Relaxed structures from a DFT study of these cases:
- an O vacancy with 2 N in place of 2 O beside it near the interface of amorphous Al2O3 on amorphous InGaZnO4
- an O vacancy near the interface of amorphous Al2O3 on amorphous InGaZnO4

They can include metastable forms and reference structures, such as a clean host or a free molecule. Learned potentials proposed many of the starting structures, and made any amorphous part.

A periodic cell (Al52Ga20In20N2O155Zn20, charge +4), relaxed in r2SCAN:
269
Lattice="11 0 0 0 11 0 0 0 25.6374" pbc="T T T"
In 2.458 3.735 0.141
Ga 8.35 3.7 0.186
O 0.353 9.971 0.243
O 7.453 9.438 0.258
Zn 3.507 0.503 0.631
O 5.645 7.076 0.642
Zn 6.871 0.252 0.817
In 9.386 9.164 0.898
Ga 5.63 5.139 0.997
In 3.573 7.485 1.003
O 9.076 5.263 1.086
O 5.649 3.086 1.198
O 3.711 5.248 1.189
In 10.948 6.228 1.193
O 1.427 7.739 1.273
Zn 10.935 3.063 1.511
O 0.351 1.103 1.649
O 2.914 2.149 1.578
O 9.045 2.669 1.616
O 3.349 9.875 1.685
Zn 1.45 9.661 1.875
O 8.736 10.664 2.257
O 1.045 4.637 2.416
O 9.604 7.639 2.463
O 5.825 0.447 2.655
O 6.407 5.348 2.667
Ga 5.407 2.341 2.828
Zn 8.312 5.919 2.794
Zn 3.217 4.675 2.924
Ga 10.273 0.482 2.951
O 4.078 7.615 3.038
Ga 2.451 1.844 3.325
Zn 8.554 2.837 3.423
In 4.366 9.749 3.53
O 0.316 9.931 3.494
O 3.891 3.015 3.82
In 7.428 10.69 3.94
O 6.758 2.716 4.04
Ga 10.287 8.383 4.008
O 0.879 2.443 4.12
Ga 0.438 4.307 4.115
O 9.601 4.379 4.113
In 5.549 6.507 4.147
Zn 2.491 7.23 4.146
O 3.006 0.349 4.291
O 9.385 1.138 4.427
O 6.183 9.044 4.41
O 3.563 5.565 4.63
O 0.597 7.226 4.594
O 7.778 6.4 4.706
Zn 1.627 10.122 5.027
O 8.996 9.271 5.09
O 3.085 8.833 5.155
Ga 6.489 2.415 5.838
O 1.171 4.687 5.771
O 7.154 0.599 5.87
In 3.306 3.849 5.945
In 8.796 4.721 5.989
In 7.413 8.032 6.011
Zn 0.513 2.45 6.119
In 9.469 0.026 6.276
Zn 3.474 0.771 6.333
O 5.518 6.861 6.303
O 4.781 2.217 6.418
Zn 1.063 6.484 6.399
O 0.482 10.434 6.528
O 2.231 2.182 6.731
N 7.207 3.804 6.913
N 9.119 6.687 6.896
In 4.032 8.234 6.942
O 10.222 7.177 7.075
O 10.097 3.136 7.178
O 4.429 10.339 7.228
Zn 5.893 5.22 7.506
O 1.891 7.771 7.558
O 4.145 4.388 7.782
O 7.109 8.899 7.84
In 6.502 10.887 7.801
Ga 0.858 9.345 7.978
O 8.64 0.497 8.089
In 8.181 2.588 8.457
Ga 4.498 2.662 8.499
O 6.192 1.839 8.715
O 10.287 9.229 8.905
O 4.355 8.302 9.026
O 3.569 1.145 9.134
In 0.136 3.364 9.081
Ga 4.012 10.252 9.17
O 2.115 9.845 9.261
O 6.226 5.879 9.397
O 0.054 1.333 9.469
Zn 2.358 7.689 9.625
O 9.193 3.932 9.71
In 6.449 8.183 9.752
Zn 1.798 0.72 9.866
O 5.809 10.356 9.861
O 1.78 4.052 9.977
In 9.595 10.997 10.037
Zn 8.022 5.328 10.226
O 4.566 3.469 10.304
Ga 10.059 8.001 10.318
O 0.583 7.002 10.396
O 8.351 7.241 10.38
O 8.183 1.483 10.539
Ga 4.798 5.287 10.491
Zn 6.234 1.224 10.614
O 3.342 6.467 10.741
Ga 2.948 3.045 11.169
O 9.798 9.469 11.455
O 2.165 1.469 11.603
In 1.29 5.437 11.66
O 3.418 9.365 11.812
In 9.163 2.762 11.869
Ga 4.276 7.568 12.031
O 5.954 8.515 12.037
O 5.478 5.974 12.126
O 5.222 1.275 12.207
O 10.899 3.794 12.181
O 8.054 4.645 12.261
Zn 4.969 10.385 12.415
O 2.907 4.296 12.481
Zn 7.426 6.485 12.451
O 10.165 1.065 12.779
Ga 0.999 1.289 13.008
Ga 9.857 9.085 13.246
Ga 2.307 9.137 13.314
O 8.333 7.907 13.401
O 0.57 8.321 13.449
Zn 4.326 4.924 13.536
O 3.248 7.362 13.51
O 7.816 2.235 13.649
Ga 5.935 2.058 13.675
O 0.637 5.662 13.663
Ga 6.708 8.613 13.889
O 1.591 10.793 13.873
O 5.898 3.866 13.968
Al 0.061 4.046 14.014
Al 7.734 4.121 14.001
O 6.215 10.341 14.081
O 1.014 2.579 14.274
Al 0.659 7.04 14.689
In 9.321 1.116 14.825
O 9.421 3.861 14.767
O 9.543 10.019 14.757
O 7.46 5.681 14.939
O 3.176 9.289 15.076
O 5.738 7.69 15.249
Al 3.661 7.565 15.34
O 5.307 1.538 15.363
O 4.148 5.754 15.36
Al 1.995 10.484 15.622
Al 6.148 0.024 15.713
O 10.235 7.294 15.668
O 3.071 3.47 15.805
Al 5.848 5.77 15.841
O 1.996 6.836 15.771
Al 1.41 2.565 16.044
Al 8.652 6.561 16.014
O 0.649 4.309 16.066
Al 2.432 5.103 16.089
O 7.793 0.403 16.215
Al 9.877 9.02 16.244
O 2.265 1.048 16.285
O 10.545 1.937 16.437
Al 4.597 2.843 16.403
O 8.189 8.299 16.368
O 0.568 9.674 16.362
Al 9.839 3.645 16.646
O 5.781 4.16 16.742
O 5.549 9.809 16.824
Al 6.532 8.277 16.955
O 8.926 5.193 17.133
O 8.099 2.85 17.224
O 3.971 7.711 17.299
O 6.671 6.435 17.365
Al 7.312 4.362 17.606
O 2.771 10.222 17.709
Al 7.898 1.207 17.779
O 4.303 1.997 17.909
O 2.503 5.248 17.855
Al 4.212 9.348 17.866
O 1.535 2.605 18.049
Al 2.652 1.099 18.12
Al 1.052 9.614 18.066
Al 2.747 6.909 18.33
O 10.156 9.106 18.426
O 10.311 3.549 18.509
Al 10.889 1.82 18.636
O 1.377 7.976 18.597
O 6.494 0.57 18.667
O 9.327 0.836 18.739
Al 1.174 4.317 18.657
O 6.771 8.533 18.733
O 0.865 0.221 18.826
O 0.138 5.738 19.027
Al 7.232 6.818 19.141
O 7.495 4.748 19.329
Al 9.462 5.045 19.3
Al 10.706 7.452 19.287
Al 5.108 1.534 19.436
O 8.964 6.843 19.356
O 4.581 9.367 19.648
Al 9.484 10.305 19.602
Al 6.404 9.995 19.796
O 3.382 0.9 19.869
O 3.514 6.746 19.918
O 1.951 4.218 20.32
O 5.977 2.824 20.424
O 5.996 6.413 20.36
O 0.444 1.933 20.45
O 8.018 10.179 20.517
Al 0.964 0.21 20.699
Al 4.868 7.777 20.727
Al 6.159 4.651 20.752
O 5.599 0.355 20.912
O 2.084 9.783 20.851
Al 3.769 10.478 20.94
Al 2.995 5.474 21.018
O 0.095 7.505 21.026
O 10.458 10.328 21.037
O 9.705 4.71 21.069
Al 1.346 3.001 21.46
O 6.213 8.782 21.488
O 4.422 4.574 21.619
Al 6.551 1.675 21.721
Al 1.687 8.174 21.747
Al 0.12 5.779 21.804
O 3.636 8.239 21.997
O 1.886 6.309 22.099
Al 7.644 9.538 22.116
O 8.23 2.16 22.231
Al 8.759 3.911 22.341
O 7.17 4.756 22.3
O 2.75 2.4 22.426
O 0.974 0.465 22.529
O 0.582 4.028 22.622
Al 4.2 3.304 22.825
Al 10.636 10.194 22.823
O 3.887 10.892 22.776
O 9.1 9.006 22.982
O 7.1 0.002 23.135
O 5.63 2.283 23.122
Al 2.476 0.832 23.252
O 10.179 5.984 23.317
O 0.811 8.87 23.275
O 5.069 6.409 23.649
Al 4.141 7.856 23.611
Al 6.607 5.678 23.713
Al 8.401 1.238 23.786
Al 9.356 7.425 23.79
Al 5.368 10.756 23.758
O 9.231 3.704 24.119
O 9.941 0.427 24.179
Al 10.939 4.314 24.204
O 7.649 7.065 24.228
O 5.341 9.054 24.258
O 4.098 3.431 24.595
O 2.814 8.023 24.768
O 2.122 0.692 24.932
Al 5.702 2.553 25.041
Al 1.06 8.446 25.004
O 6.669 4.494 25.113
O 7.496 1.888 25.191
Al 6.531 8.119 25.188
O 5.203 0.721 25.274
O 0.474 2.745 25.253
O 1.006 5.219 25.31
O 10.309 7.73 25.273
Al 0.393 0.838 25.411

A periodic cell (Al52Ga20In20N2O155Zn20, charge +3, net moment 1 μB), relaxed in r2SCAN:
269
Lattice="11 0 0 0 11 0 0 0 25.6374" pbc="T T T"
In 2.467 3.736 0.124
Ga 8.357 3.731 0.16
O 7.452 9.411 0.2
O 0.358 9.95 0.175
Zn 3.514 0.512 0.627
O 5.609 7.063 0.601
Zn 6.929 0.246 0.833
In 9.381 9.152 0.869
Ga 5.599 5.129 0.99
O 9.035 5.329 1.018
In 3.554 7.505 1.025
O 5.625 3.109 1.181
O 3.68 5.261 1.195
In 10.937 6.22 1.236
O 1.408 7.745 1.274
O 0.332 1.079 1.548
Zn 10.978 3.052 1.509
O 2.922 2.159 1.558
O 9.071 2.723 1.58
O 3.321 9.885 1.668
Zn 1.414 9.689 1.847
O 8.668 10.691 2.124
O 1.003 4.667 2.489
O 9.593 7.676 2.478
O 6.386 5.399 2.642
O 5.787 0.505 2.65
Zn 8.276 6.004 2.725
Ga 10.207 0.534 2.833
Ga 5.325 2.387 2.818
Zn 3.078 4.755 2.932
O 4.033 7.662 3.059
Ga 2.395 1.907 3.301
Zn 8.468 2.916 3.361
O 0.255 9.999 3.439
In 4.346 9.815 3.514
O 3.811 3.096 3.805
In 7.426 10.797 3.936
O 0.759 2.373 3.983
O 6.675 2.827 4.008
O 9.513 4.484 4.009
Ga 10.226 8.476 4.039
In 5.497 6.547 4.12
O 9.188 1.164 4.209
Ga 0.328 4.179 4.168
Zn 2.417 7.306 4.224
O 2.997 0.427 4.259
O 6.158 9.181 4.421
O 3.476 5.638 4.64
O 7.69 6.557 4.652
O 0.524 7.352 4.695
Zn 1.558 10.247 4.979
O 3.033 8.954 5.119
O 8.97 9.407 5.104
Ga 6.467 2.553 5.82
O 1.019 4.676 5.823
In 8.648 4.955 5.825
O 7.138 0.754 5.877
In 3.24 3.958 5.948
In 7.413 8.152 5.962
In 9.495 0.44 6.221
Zn 3.496 0.873 6.219
O 5.46 6.983 6.244
O 4.753 2.348 6.407
Zn 0.797 6.543 6.484
O 0.44 10.561 6.489
O 2.241 2.263 6.699
O 9.697 2.593 6.667
Zn 0.501 2.656 6.656
N 7.154 3.971 6.871
In 3.992 8.357 6.89
O 4.435 10.467 7.18
Zn 5.805 5.346 7.398
N 9.114 6.303 7.417
O 1.882 7.869 7.523
O 4.093 4.493 7.795
O 10.327 6.707 7.777
O 7.08 8.927 7.811
In 6.528 10.958 7.765
Ga 0.874 9.454 7.903
O 8.603 0.474 8.118
In 8.254 2.648 8.336
Ga 4.536 2.772 8.454
O 6.235 1.95 8.669
O 10.341 9.299 8.88
O 4.296 8.449 8.98
Zn 8.23 5.786 9.131
Ga 3.983 10.402 9.095
O 3.596 1.304 9.162
O 2.096 10.065 9.183
O 6.216 6.103 9.251
O 10.995 1.572 9.45
O 9.119 4.111 9.511
Zn 2.43 7.756 9.539
In 6.42 8.3 9.729
Zn 1.77 0.939 9.757
O 5.779 10.458 9.812
In 9.63 0.044 9.964
In 0.021 3.588 10.039
O 1.871 4.302 10.22
O 4.645 3.553 10.318
Ga 10.183 8.05 10.261
O 8.452 7.28 10.377
Zn 6.196 1.327 10.547
O 8.175 1.47 10.549
Ga 4.985 5.354 10.453
O 0.785 7.194 10.539
O 3.523 6.557 10.689
Ga 3.034 3.16 11.24
O 9.878 9.518 11.429
O 2.096 1.618 11.576
In 1.775 5.836 11.865
O 3.473 9.383 11.872
Ga 4.393 7.627 12.016
O 6.019 8.595 11.963
In 8.901 2.576 12.085
O 10.731 3.575 12.094
O 5.647 6.022 12.09
Zn 7.78 6.325 12.102
O 5.291 1.303 12.228
Zn 5.061 10.405 12.413
O 8.107 4.499 12.49
O 3.044 4.324 12.637
O 10.165 1.016 12.928
Ga 1.009 1.315 13.041
Ga 9.87 9.039 13.195
O 8.399 7.796 13.307
Ga 2.298 9.136 13.29
O 3.234 7.238 13.395
Zn 4.555 5 13.508
O 0.596 8.269 13.47
O 0.564 5.602 13.593
Ga 5.931 2.035 13.752
Al 10.965 3.987 13.812
Ga 6.786 8.49 13.83
O 7.809 2.151 13.898
O 1.623 10.803 13.874
O 5.93 3.821 14.113
O 6.291 10.239 14.081
Al 7.763 4.1 14.176
O 1.024 2.666 14.286
Al 0.632 6.955 14.687
O 9.502 3.879 14.846
O 9.542 9.895 14.755
In 9.369 0.981 14.938
O 3.158 9.201 15.024
O 7.481 5.616 15.098
O 5.764 7.643 15.217
Al 3.674 7.498 15.315
O 5.318 1.447 15.41
O 4.19 5.718 15.381
Al 2.022 10.437 15.629
O 2.016 6.738 15.694
O 10.259 7.201 15.721
Al 6.197 10.936 15.704
O 3.099 3.413 15.84
Al 5.863 5.721 15.927
Al 1.426 2.544 16.074
Al 2.509 5.052 16.126
Al 8.678 6.486 16.11
O 7.829 0.275 16.279
O 2.266 1.012 16.276
Al 9.898 8.939 16.253
O 10.585 1.889 16.448
Al 4.617 2.779 16.438
O 0.725 4.27 16.397
O 8.216 8.224 16.395
O 0.579 9.63 16.355
Al 9.894 3.598 16.694
O 5.774 4.108 16.833
O 5.556 9.752 16.818
Al 6.554 8.24 16.96
O 8.105 2.766 17.212
O 8.931 5.119 17.231
O 3.969 7.682 17.279
O 6.65 6.424 17.422
Al 7.326 4.258 17.66
O 2.783 10.174 17.669
Al 7.909 1.136 17.812
O 4.306 1.925 17.93
O 2.618 5.228 17.884
Al 4.23 9.308 17.871
Al 2.658 1.044 18.133
O 1.558 2.525 18.103
Al 1.063 9.567 18.062
Al 2.788 6.885 18.356
O 10.172 9.051 18.418
Al 1.163 4.302 18.503
O 10.295 3.465 18.557
O 1.4 7.933 18.58
O 6.497 0.519 18.686
Al 10.916 1.771 18.695
O 6.804 8.52 18.739
O 0.883 0.159 18.841
O 9.351 0.777 18.754
O 0.119 5.708 18.908
Al 7.238 6.801 19.164
Al 9.474 5.003 19.288
Al 10.722 7.396 19.264
O 7.499 4.681 19.364
O 8.967 6.806 19.38
Al 5.104 1.47 19.459
O 4.594 9.316 19.647
Al 9.499 10.242 19.61
Al 6.418 9.954 19.815
O 3.386 0.821 19.883
O 3.526 6.738 19.948
O 1.888 4.236 20.279
O 5.972 2.769 20.426
O 6.004 6.376 20.367
O 0.45 1.865 20.488
O 8.035 10.154 20.534
Al 0.985 0.148 20.715
Al 6.158 4.604 20.745
Al 4.886 7.737 20.754
O 2.088 9.718 20.84
O 5.606 0.302 20.925
Al 2.986 5.432 20.997
O 0.137 7.427 20.993
O 10.478 10.259 21.038
Al 3.775 10.399 20.966
O 9.736 4.681 21.062
Al 1.345 3 21.425
O 6.239 8.744 21.484
O 4.414 4.527 21.581
Al 6.555 1.63 21.729
Al 1.699 8.127 21.747
Al 0.153 5.734 21.812
O 3.656 8.257 22.001
O 1.926 6.28 22.121
Al 7.653 9.516 22.132
O 8.233 2.139 22.216
Al 8.764 3.889 22.321
O 7.171 4.724 22.286
O 2.748 2.375 22.386
O 0.997 0.386 22.542
O 0.614 4.013 22.626
Al 4.198 3.272 22.804
Al 10.643 10.143 22.828
O 3.896 10.876 22.784
O 9.107 8.973 22.988
O 5.629 2.257 23.115
O 7.103 10.989 23.132
Al 2.489 0.822 23.24
O 10.197 5.963 23.31
O 0.804 8.8 23.259
O 5.065 6.387 23.585
Al 4.135 7.832 23.615
Al 6.599 5.654 23.689
Al 8.406 1.237 23.781
Al 9.357 7.388 23.796
Al 5.373 10.743 23.776
O 9.942 0.417 24.146
O 9.238 3.689 24.093
Al 10.948 4.302 24.205
O 7.64 7.037 24.201
O 5.336 9.034 24.242
O 4.096 3.424 24.569
O 2.81 7.994 24.768
O 2.141 0.71 24.918
Al 5.709 2.549 25.036
Al 1.053 8.405 25
O 6.656 4.484 25.091
O 7.501 1.891 25.18
O 0.485 2.748 25.22
Al 6.526 8.094 25.165
O 5.219 0.713 25.283
O 0.991 5.214 25.336
O 10.303 7.699 25.274
Al 0.398 0.831 25.354

A periodic cell (Al52Ga20In20N2O155Zn20, charge +2, net moment 2 μB), relaxed in r2SCAN:
269
Lattice="11 0 0 0 11 0 0 0 25.6374" pbc="T T T"
O 7.547 9.49 0.245
Ga 8.316 3.718 0.323
O 0.32 9.906 0.261
In 2.553 3.902 0.489
Zn 6.955 0.277 0.735
Zn 3.566 0.562 0.735
O 5.72 7.169 0.7
Ga 5.785 5.277 1.024
In 9.412 9.127 1.006
O 8.937 5.322 1.124
In 10.929 6.141 1.145
In 3.59 7.495 1.084
O 5.91 3.218 1.18
O 1.412 7.689 1.181
O 3.892 5.288 1.41
O 9.112 2.645 1.627
Zn 0.02 2.898 1.646
O 0.43 0.971 1.745
O 3.132 2.227 1.726
O 3.367 9.829 1.662
Zn 1.48 9.607 1.873
O 0.926 4.508 2.187
O 5.903 0.405 2.455
O 9.65 7.603 2.486
O 8.796 10.62 2.452
Ga 5.889 2.248 2.685
O 6.314 5.429 2.883
Zn 8.459 5.878 2.938
Ga 10.378 0.295 3.073
O 4.194 7.587 3.098
Zn 4.363 4.8 3.31
Ga 2.921 2.067 3.533
Zn 8.962 2.88 3.526
O 0.414 9.738 3.546
In 4.277 9.839 3.549
O 0.874 6.71 3.935
O 7.216 2.287 3.975
O 4.654 2.89 3.964
Ga 10.604 8.057 4.001
O 9.764 4.548 4.135
Ga 0.942 4.816 4.061
In 7.333 10.88 4.101
In 6.002 7.153 4.197
O 3.003 0.409 4.277
Zn 2.729 7.117 4.262
O 6.07 9.225 4.329
O 1.577 2.99 4.351
O 10.104 1.407 4.513
O 3.011 5.208 4.602
O 7.991 6.746 4.771
O 2.973 8.826 5.125
Zn 1.647 10.229 5.06
O 8.708 9.982 5.427
Ga 5.896 2.532 5.587
Zn 0.278 2.689 5.733
O 6.369 0.757 5.815
In 8.609 4.896 5.849
O 10.524 8.097 5.837
O 0.775 4.851 6.089
O 5.107 6.735 6.082
In 2.799 4.103 6.42
In 9.725 0.448 6.459
Zn 0.597 6.662 6.459
In 8.498 8.156 6.52
O 4.205 2.445 6.604
N 6.902 3.854 6.594
O 0.761 10.732 6.707
In 3.98 8.262 6.896
O 9.789 2.63 7.006
Zn 2.861 0.955 7.068
O 1.58 2.5 7.248
Zn 5.721 5.312 7.278
O 4.101 10.358 7.317
N 8.882 6.215 7.488
O 1.792 7.753 7.557
In 6.287 10.826 7.642
O 6.916 8.804 7.734
Ga 0.795 9.323 7.911
O 8.357 0.475 8.05
O 4.01 4.598 8.114
In 7.911 2.636 8.162
Ga 4.378 2.717 8.573
O 6.027 1.856 8.687
O 10.099 9.086 8.65
In 0.114 3.062 8.769
O 4.244 8.229 9.02
O 3.334 1.137 9.11
Zn 8.266 5.53 9.222
O 6.183 5.922 9.173
Ga 3.854 10.159 9.238
O 1.952 9.744 9.356
O 10.901 1.133 9.511
O 9.089 3.748 9.549
Zn 2.25 7.594 9.53
In 6.343 8.133 9.65
O 5.671 10.334 9.783
In 9.319 10.906 9.901
Zn 1.623 0.56 10.038
O 1.503 3.888 10.078
Ga 4.697 5.268 10.168
Ga 9.981 7.946 10.172
O 0.474 6.932 10.323
O 8.278 7.183 10.335
O 4.46 3.417 10.379
Zn 6.07 1.181 10.553
O 7.988 1.278 10.67
O 3.215 6.386 10.681
Ga 2.818 3.027 11.192
O 9.81 9.42 11.312
In 1.249 5.428 11.593
O 2.122 1.414 11.661
In 8.976 2.706 11.722
O 3.394 9.341 11.775
O 5.452 5.913 11.869
Ga 4.247 7.498 11.91
Zn 7.507 6.332 12.046
O 5.908 8.475 11.965
O 5.154 1.214 12.224
O 10.695 3.77 12.274
O 8.198 4.581 12.393
Zn 4.988 10.315 12.409
O 2.779 4.267 12.531
O 10.137 1.129 12.766
Ga 0.961 1.204 13.053
Ga 9.804 8.968 13.096
O 8.311 7.78 13.246
Ga 2.301 9.09 13.283
Zn 4.353 4.929 13.361
O 3.282 7.312 13.44
O 0.554 8.267 13.379
Ga 5.897 2.047 13.645
O 0.468 5.622 13.565
O 7.769 2.194 13.678
Ga 6.699 8.469 13.785
O 5.883 3.867 13.916
O 1.555 10.718 13.903
Al 7.747 4.078 14.05
O 6.242 10.218 14.059
O 1.012 2.554 14.25
Al 0.031 4.021 14.152
Al 0.621 6.98 14.614
O 9.512 9.963 14.59
In 9.294 1.087 14.779
O 9.393 3.774 14.861
O 7.47 5.603 15.009
O 3.143 9.213 15.05
O 5.74 7.622 15.215
O 5.328 1.484 15.35
O 4.148 5.694 15.306
Al 3.663 7.498 15.284
O 10.205 7.241 15.604
O 1.983 6.759 15.656
Al 1.989 10.415 15.656
Al 6.175 10.954 15.667
O 3.079 3.406 15.811
Al 5.839 5.717 15.817
Al 1.414 2.525 16.037
O 0.668 4.285 15.987
Al 2.472 5.056 16.053
Al 8.636 6.507 16.058
Al 9.846 8.987 16.055
O 7.821 0.338 16.206
O 2.253 1.004 16.274
O 8.195 8.273 16.349
O 10.547 1.887 16.419
Al 4.601 2.774 16.405
O 0.492 9.655 16.36
Al 9.783 3.551 16.684
O 5.764 4.112 16.738
O 5.533 9.765 16.791
Al 6.527 8.242 16.933
O 8.928 5.143 17.185
O 8.075 2.805 17.253
O 3.956 7.661 17.273
O 6.673 6.406 17.351
Al 7.28 4.326 17.624
O 2.741 10.165 17.652
Al 7.906 1.145 17.781
O 2.51 5.221 17.824
Al 4.197 9.305 17.847
O 4.309 1.944 17.918
O 1.542 2.593 18.033
Al 2.643 1.064 18.125
Al 0.993 9.586 18.077
Al 2.746 6.875 18.336
O 10.328 3.512 18.488
O 6.494 0.535 18.65
O 1.389 7.951 18.561
O 10.202 9.102 18.562
O 9.345 0.812 18.746
Al 10.909 1.794 18.66
Al 1.176 4.308 18.655
O 6.752 8.509 18.714
O 0.899 0.212 18.826
O 0.134 5.745 18.905
Al 7.216 6.795 19.149
Al 9.467 5.051 19.215
O 7.471 4.747 19.33
O 8.955 6.838 19.322
Al 10.709 7.443 19.278
Al 5.127 1.523 19.471
O 4.556 9.347 19.634
Al 9.492 10.305 19.663
Al 6.391 9.975 19.796
O 3.347 0.896 19.877
O 3.474 6.732 19.942
O 1.913 4.234 20.345
O 5.964 6.396 20.355
O 0.473 1.921 20.451
O 5.995 2.807 20.468
O 8.004 10.183 20.519
Al 1 0.202 20.724
Al 4.853 7.769 20.741
Al 6.168 4.629 20.79
O 5.573 0.358 20.883
O 9.779 4.708 20.944
O 2.093 9.762 20.865
Al 3.779 10.493 20.949
O 0.114 7.486 21.011
Al 2.968 5.477 21.069
O 10.465 10.38 21.09
Al 1.328 2.998 21.486
O 6.207 8.784 21.469
O 4.399 4.59 21.664
Al 6.602 1.658 21.832
Al 0.064 5.785 21.81
Al 1.679 8.171 21.777
O 3.624 8.208 22.023
Al 7.602 9.618 22.145
O 1.83 6.274 22.159
O 8.277 2.336 22.268
O 7.209 4.856 22.3
Al 8.89 4.181 22.392
O 1.023 0.477 22.549
O 2.716 2.463 22.525
O 0.446 3.969 22.636
O 3.889 10.927 22.774
Al 4.163 3.382 22.942
Al 10.634 10.243 22.876
O 6.993 0.098 23.026
O 9.078 9.083 23.002
O 9.802 5.931 23.103
O 5.622 2.394 23.154
Al 2.496 0.855 23.325
O 0.793 8.86 23.291
Al 4.155 7.891 23.647
Al 6.61 5.761 23.701
O 5.046 6.426 23.681
Al 9.297 7.462 23.759
Al 5.362 10.816 23.772
Al 8.723 1.708 23.882
O 10.029 0.527 24.217
O 9.339 3.529 24.23
O 7.599 7.169 24.212
Al 0.119 3.941 24.329
O 5.354 9.109 24.278
O 4.082 3.481 24.721
O 2.843 8.02 24.798
O 2.189 0.547 24.997
Al 5.731 2.615 25.037
Al 1.062 8.386 25.024
O 6.733 4.603 25.084
O 7.527 1.944 25.197
O 1.015 5.159 25.216
O 10.289 7.664 25.231
Al 6.559 8.211 25.217
O 5.214 0.796 25.272
O 0.641 2.593 25.359
Al 0.476 0.744 25.514
